Relaxed structures: Pm-3m Sc3InN(100) on Fm-3m TiN(100)

4 cells of Sc3InN(100) on 9 of TiN(100), with [001] along [011]; the film is strained by +0.8% and +0.8% in the plane and −0.3% along its normal. The learned potential PET-MAD placed the film on the substrate, for up to three pairs of terminations. DFT then relaxed up to 6 Å on each side of the interface, with the rest of the substrate held and the rest of the film rigid, and the same atoms of each slab alone.

The interface (12 In, 66 N, 36 Sc and 54 Ti atoms), relaxed in r2SCAN+rVV10:
168
Lattice="8.9787 0 0 0 8.9787 0 0 0 38.4" pbc="T T F"
N 0.001 0 7.135
N 2.994 0 7.135
N 5.987 0 7.135
N 0.001 2.993 7.135
N 2.994 2.993 7.135
N 5.987 2.993 7.135
N 0.001 5.985 7.135
N 2.994 5.985 7.135
N 5.987 5.985 7.135
Ti 1.496 1.494 7.318
Ti 4.489 1.494 7.318
Ti 7.482 1.494 7.318
Ti 1.496 4.487 7.318
Ti 4.489 4.487 7.318
Ti 7.482 4.487 7.318
Ti 1.496 7.48 7.318
Ti 4.489 7.48 7.318
Ti 7.482 7.48 7.318
N 1.496 1.495 9.299
N 4.489 1.495 9.299
N 7.482 1.495 9.299
Ti 2.991 2.991 9.319
Ti 5.984 2.991 9.319
Ti 8.976 2.991 9.319
N 1.496 4.488 9.299
N 4.489 4.488 9.299
N 7.482 4.488 9.299
Ti 2.991 5.984 9.319
Ti 5.984 5.984 9.319
Ti 8.976 5.984 9.319
N 1.496 7.481 9.299
N 4.489 7.481 9.299
N 7.482 7.481 9.299
Ti 2.991 8.977 9.319
Ti 5.984 8.977 9.319
Ti 8.976 8.977 9.319
Ti 1.494 1.496 11.399
Ti 4.487 1.496 11.399
Ti 7.48 1.496 11.399
N -0.001 2.992 11.428
N 2.992 2.992 11.428
N 5.985 2.992 11.428
Ti 1.494 4.489 11.399
Ti 4.487 4.489 11.399
Ti 7.48 4.489 11.399
N -0.001 5.984 11.428
N 2.992 5.984 11.428
N 5.985 5.984 11.428
Ti 1.494 7.482 11.399
Ti 4.487 7.482 11.399
Ti 7.48 7.482 11.399
N -0.001 8.977 11.428
N 2.992 8.977 11.428
N 5.985 8.977 11.428
Ti 2.998 0.007 13.55
Ti 5.977 0.007 13.55
Ti 8.977 0 13.528
N 1.494 1.496 13.502
N 4.487 1.496 13.528
N 7.481 1.496 13.502
Ti 2.998 2.985 13.549
Ti 5.976 2.985 13.549
Ti 8.977 2.993 13.528
N 1.498 4.486 13.492
N 4.487 4.489 13.503
N 7.477 4.486 13.492
Ti 2.991 5.985 13.529
Ti 5.984 5.985 13.529
Ti 8.977 5.985 13.515
N 1.497 7.485 13.492
N 4.487 7.482 13.503
N 7.477 7.485 13.492
N 2.996 0.004 15.643
N 5.979 0.004 15.643
Ti 1.52 1.496 15.611
Ti 7.455 1.496 15.611
N 2.996 2.988 15.642
N 5.979 2.988 15.642
N 8.977 2.998 15.598
Ti 1.486 4.498 15.592
Ti 4.487 4.464 15.612
Ti 7.489 4.498 15.592
N 2.986 5.986 15.599
N 5.989 5.986 15.599
N 8.977 5.986 15.603
Ti 1.486 7.474 15.592
Ti 4.487 7.507 15.612
Ti 7.489 7.474 15.592
N 8.977 8.973 15.598
Ti 4.487 1.496 15.668
Ti 8.977 0.074 17.56
Ti 8.977 2.92 17.56
Ti 3.064 5.986 17.56
Ti 5.911 5.986 17.561
Ti 2.906 3.079 17.659
Ti 6.07 3.079 17.66
Ti 8.977 5.986 17.65
Ti 2.905 8.893 17.66
Ti 6.07 8.893 17.66
N 1.537 1.497 17.844
N 7.438 1.497 17.844
N 4.487 4.448 17.845
N 1.456 4.528 17.797
N 7.519 4.527 17.797
N 1.456 7.444 17.798
N 7.519 7.444 17.798
N 4.487 7.524 17.845
N 4.488 1.496 18.066
Sc 2.058 1.498 20.067
Sc 6.915 1.498 20.067
Sc 4.487 3.919 20.069
Sc 4.487 8.058 20.068
Sc 8.976 8.052 20.148
Sc 8.976 3.923 20.15
Sc 2.068 5.989 20.156
Sc 6.904 5.989 20.159
N 2.281 3.705 20.322
N 6.692 3.704 20.322
N 2.281 8.272 20.321
N 6.692 8.272 20.321
In 4.487 1.499 22.381
In 8.976 1.499 22.416
Sc 2.276 3.708 22.424
Sc 6.698 3.708 22.424
In 4.487 5.989 22.414
Sc 2.275 8.268 22.424
Sc 6.698 8.269 22.424
In 8.977 5.988 22.482
Sc 2.244 1.499 24.648
Sc 6.734 1.499 24.648
N 2.242 3.744 24.649
Sc 4.487 3.745 24.649
N 6.731 3.744 24.649
Sc 8.976 3.745 24.649
Sc 2.244 5.988 24.648
Sc 6.734 5.988 24.648
N 2.242 8.233 24.649
Sc 4.487 8.234 24.649
N 6.731 8.233 24.649
Sc 8.976 8.234 24.649
In 4.488 1.496 26.82
In 8.977 1.496 26.82
In 4.488 5.986 26.82
In 8.977 5.986 26.82
Sc 2.245 3.745 26.858
Sc 6.734 3.745 26.858
Sc 2.245 8.234 26.858
Sc 6.734 8.234 26.858
Sc 2.247 1.496 29.068
Sc 6.736 1.496 29.068
N 2.243 3.739 29.059
Sc 4.488 3.741 29.069
N 6.733 3.739 29.059
Sc 8.977 3.741 29.069
Sc 2.247 5.985 29.068
Sc 6.736 5.985 29.068
N 2.243 8.228 29.059
Sc 4.488 8.23 29.069
N 6.733 8.228 29.059
Sc 8.977 8.23 29.069
In 4.487 1.495 31.13
In 8.976 1.495 31.13
In 4.487 5.984 31.13
In 8.976 5.984 31.13
Sc 2.244 3.743 31.224
Sc 6.734 3.743 31.224
Sc 2.244 8.233 31.224
Sc 6.734 8.233 31.224

The strained slab of Pm-3m Sc3InN(100) alone (12 In, 12 N and 36 Sc atoms), relaxed in r2SCAN+rVV10:
60
Lattice="8.9787 0 0 0 8.9787 0 0 0 25.6" pbc="T T F"
Sc 2.241 1.503 7.275
Sc 6.729 1.503 7.277
Sc 4.484 3.744 7.275
Sc 8.974 3.744 7.275
Sc 2.24 5.992 7.274
Sc 6.73 5.991 7.275
Sc 4.485 8.232 7.274
Sc 8.973 8.233 7.274
N 2.24 3.738 7.367
N 6.73 3.739 7.367
N 2.24 8.227 7.367
N 6.729 8.229 7.368
In 4.487 1.502 9.513
In 8.976 1.501 9.513
Sc 6.733 3.75 9.545
Sc 2.242 3.75 9.544
In 4.486 5.989 9.513
In 8.977 5.991 9.513
Sc 2.242 8.239 9.545
Sc 6.731 8.24 9.545
Sc 2.243 1.504 11.751
Sc 6.732 1.504 11.751
N 2.241 3.749 11.752
N 6.73 3.749 11.752
Sc 4.485 3.75 11.752
Sc 8.974 3.75 11.752
Sc 2.243 5.994 11.751
Sc 6.732 5.994 11.751
N 2.241 8.238 11.752
Sc 4.485 8.24 11.752
N 6.73 8.238 11.752
Sc 8.974 8.24 11.752
In 4.487 1.502 13.923
In 8.976 1.502 13.923
In 4.487 5.991 13.923
In 8.976 5.991 13.923
Sc 2.243 3.75 13.961
Sc 6.733 3.75 13.961
Sc 2.243 8.239 13.961
Sc 6.733 8.239 13.961
Sc 2.245 1.501 16.171
Sc 6.734 1.501 16.171
N 2.242 3.744 16.162
Sc 4.487 3.747 16.172
N 6.731 3.744 16.162
Sc 8.976 3.747 16.172
Sc 2.245 5.991 16.171
Sc 6.734 5.991 16.171
N 2.242 8.233 16.162
Sc 4.487 8.236 16.172
N 6.731 8.233 16.162
Sc 8.976 8.236 16.172
In 4.486 1.5 18.233
In 8.975 1.5 18.233
In 4.486 5.99 18.233
In 8.975 5.99 18.233
Sc 2.243 3.749 18.326
Sc 6.732 3.749 18.326
Sc 2.243 8.238 18.326
Sc 6.732 8.238 18.326

The interface (12 In, 66 N, 36 Sc and 54 Ti atoms), relaxed in r2SCAN+rVV10:
168
Lattice="8.9787 0 0 0 8.9787 0 0 0 38.4" pbc="T T F"
N 0.001 0 7.075
N 2.994 0 7.075
N 5.987 0 7.075
N 0.001 2.993 7.075
N 2.994 2.993 7.075
N 5.987 2.993 7.075
N 0.001 5.985 7.075
N 2.994 5.985 7.075
N 5.987 5.985 7.075
Ti 1.496 1.494 7.258
Ti 4.489 1.494 7.258
Ti 7.482 1.494 7.258
Ti 1.496 4.487 7.258
Ti 4.489 4.487 7.258
Ti 7.482 4.487 7.258
Ti 1.496 7.48 7.258
Ti 4.489 7.48 7.258
Ti 7.482 7.48 7.258
N 1.496 1.495 9.239
N 4.489 1.495 9.239
N 7.482 1.495 9.239
N 1.496 4.488 9.239
N 4.489 4.488 9.239
N 7.482 4.488 9.239
N 1.496 7.481 9.239
N 4.489 7.481 9.239
N 7.482 7.481 9.239
Ti 2.991 2.991 9.259
Ti 5.984 2.991 9.259
Ti 8.976 2.991 9.259
Ti 2.991 5.984 9.259
Ti 5.984 5.984 9.259
Ti 8.976 5.984 9.259
Ti 2.991 8.977 9.259
Ti 5.984 8.977 9.259
Ti 8.976 8.977 9.259
Ti 1.494 1.496 11.339
Ti 4.487 1.496 11.339
Ti 7.48 1.496 11.339
Ti 1.494 4.489 11.339
Ti 4.487 4.489 11.339
Ti 7.48 4.489 11.339
Ti 1.494 7.482 11.339
Ti 4.487 7.482 11.339
Ti 7.48 7.482 11.339
N -0.001 2.992 11.368
N 2.992 2.992 11.368
N 5.985 2.992 11.368
N -0.001 5.984 11.368
N 2.992 5.984 11.368
N 5.985 5.984 11.368
N -0.001 8.977 11.368
N 2.992 8.977 11.368
N 5.985 8.977 11.368
N 1.495 1.496 13.401
N 4.489 1.496 13.426
N 7.479 1.496 13.426
N 1.495 4.49 13.426
N 1.495 7.48 13.426
Ti 0.003 0.003 13.459
Ti 2.987 0.004 13.459
Ti 0.003 2.988 13.459
Ti 2.987 2.988 13.459
Ti 5.985 2.997 13.481
N 4.493 4.494 13.462
N 7.476 4.494 13.462
Ti 2.997 5.985 13.481
Ti 5.985 5.985 13.493
Ti 8.972 5.985 13.481
N 4.493 7.477 13.462
N 7.476 7.477 13.462
Ti 5.984 8.973 13.482
Ti 1.495 1.496 15.455
Ti 4.541 1.496 15.519
Ti 7.428 1.496 15.518
N 2.995 2.996 15.536
N 8.974 2.996 15.536
Ti 1.496 4.542 15.518
Ti 1.495 7.429 15.518
N 2.995 8.975 15.536
N 8.974 8.975 15.536
N 5.985 3.013 15.599
Ti 4.499 4.5 15.606
Ti 7.469 4.5 15.606
N 3.012 5.985 15.6
N 8.957 5.985 15.599
Ti 4.499 7.471 15.606
Ti 7.47 7.471 15.606
N 5.984 8.958 15.6
N 5.984 5.986 15.66
Ti 0.047 0.048 17.504
Ti 2.943 0.048 17.504
Ti 0.047 2.944 17.504
Ti 2.943 2.944 17.504
Ti 5.985 0.056 17.628
N 1.495 1.496 17.592
N 4.455 1.496 17.607
N 7.515 1.496 17.607
Ti 5.985 2.937 17.628
N 1.495 4.455 17.607
Ti 0.055 5.985 17.628
Ti 2.936 5.985 17.628
N 1.495 7.515 17.606
Ti 5.985 5.985 17.787
N 4.443 4.443 17.877
N 7.527 4.443 17.877
N 4.443 7.527 17.877
N 7.527 7.527 17.877
Sc 3.983 3.982 20.09
Sc 7.989 3.982 20.09
Sc 3.983 7.988 20.09
Sc 7.988 7.988 20.09
In 1.497 1.496 20.161
In 5.986 1.496 20.368
In 1.496 5.985 20.368
In 5.986 5.985 20.671
Sc 3.704 1.496 22.327
Sc 8.269 1.496 22.327
Sc 1.497 3.703 22.327
Sc 1.497 8.268 22.327
N 3.724 3.724 22.426
N 8.248 3.724 22.426
N 3.725 8.246 22.425
N 8.248 8.246 22.425
Sc 5.986 3.682 22.48
Sc 3.683 5.985 22.48
Sc 8.29 5.985 22.48
Sc 5.986 8.289 22.479
In 1.497 1.496 24.63
Sc 3.716 3.715 24.625
Sc 8.256 3.715 24.625
Sc 3.716 8.255 24.625
Sc 8.256 8.255 24.625
In 5.986 1.496 24.657
In 1.497 5.985 24.657
In 5.986 5.985 24.656
Sc 3.743 1.495 26.843
Sc 8.232 1.495 26.843
Sc 1.496 3.742 26.844
N 3.741 3.74 26.843
Sc 5.985 3.742 26.844
N 8.23 3.74 26.843
Sc 3.743 5.985 26.843
Sc 8.232 5.985 26.843
Sc 1.496 8.231 26.844
N 3.741 8.23 26.843
Sc 5.985 8.231 26.844
N 8.23 8.23 26.843
Sc 3.744 3.741 29.05
Sc 8.233 3.741 29.05
Sc 3.744 8.231 29.05
Sc 8.233 8.231 29.05
In 1.499 1.493 29.078
In 5.988 1.493 29.078
In 1.499 5.982 29.078
In 5.988 5.982 29.078
N 3.742 3.732 31.226
N 8.231 3.732 31.226
N 3.742 8.222 31.226
N 8.231 8.222 31.226
Sc 3.741 1.492 31.319
Sc 8.231 1.492 31.319
Sc 1.495 3.735 31.32
Sc 5.984 3.735 31.32
Sc 3.741 5.981 31.319
Sc 8.231 5.981 31.319
Sc 1.495 8.225 31.32
Sc 5.984 8.225 31.32

The strained slab of Pm-3m Sc3InN(100) alone (12 In, 12 N and 36 Sc atoms), relaxed in r2SCAN+rVV10:
60
Lattice="8.9787 0 0 0 8.9787 0 0 0 25.6" pbc="T T F"
Sc 3.744 3.741 7.222
Sc 8.233 3.741 7.222
Sc 3.743 8.23 7.223
Sc 8.233 8.23 7.222
In 1.499 1.496 7.342
In 5.988 1.496 7.342
In 1.499 5.986 7.342
In 5.988 5.985 7.342
Sc 3.744 1.496 9.399
Sc 8.233 1.496 9.399
Sc 1.499 3.741 9.399
N 3.743 3.741 9.416
Sc 5.988 3.741 9.399
N 8.233 3.741 9.416
Sc 3.743 5.986 9.399
Sc 8.233 5.986 9.399
Sc 1.499 8.23 9.399
N 3.743 8.231 9.416
Sc 5.988 8.23 9.399
N 8.233 8.23 9.416
In 1.499 1.497 11.649
In 5.988 1.497 11.649
Sc 3.743 3.742 11.632
Sc 8.233 3.742 11.632
In 1.499 5.986 11.649
In 5.988 5.986 11.649
Sc 3.743 8.231 11.632
Sc 8.233 8.231 11.632
Sc 3.745 1.497 13.848
Sc 8.234 1.497 13.848
Sc 1.498 3.743 13.849
N 3.743 3.742 13.849
Sc 5.987 3.743 13.849
N 8.232 3.742 13.849
Sc 3.745 5.986 13.848
Sc 8.234 5.986 13.848
Sc 1.498 8.232 13.849
N 3.743 8.231 13.849
Sc 5.987 8.232 13.849
N 8.232 8.231 13.849
In 1.501 1.494 16.083
In 5.99 1.494 16.083
Sc 3.745 3.743 16.055
Sc 8.235 3.743 16.055
In 1.501 5.984 16.083
In 5.99 5.984 16.083
Sc 3.745 8.232 16.055
Sc 8.235 8.232 16.055
N 3.744 3.734 18.232
N 8.233 3.734 18.232
N 3.744 8.223 18.232
N 8.233 8.223 18.232
Sc 3.743 1.493 18.324
Sc 8.232 1.493 18.324
Sc 1.497 3.737 18.325
Sc 5.986 3.737 18.325
Sc 3.743 5.983 18.324
Sc 8.232 5.983 18.324
Sc 1.497 8.226 18.325
Sc 5.986 8.226 18.325
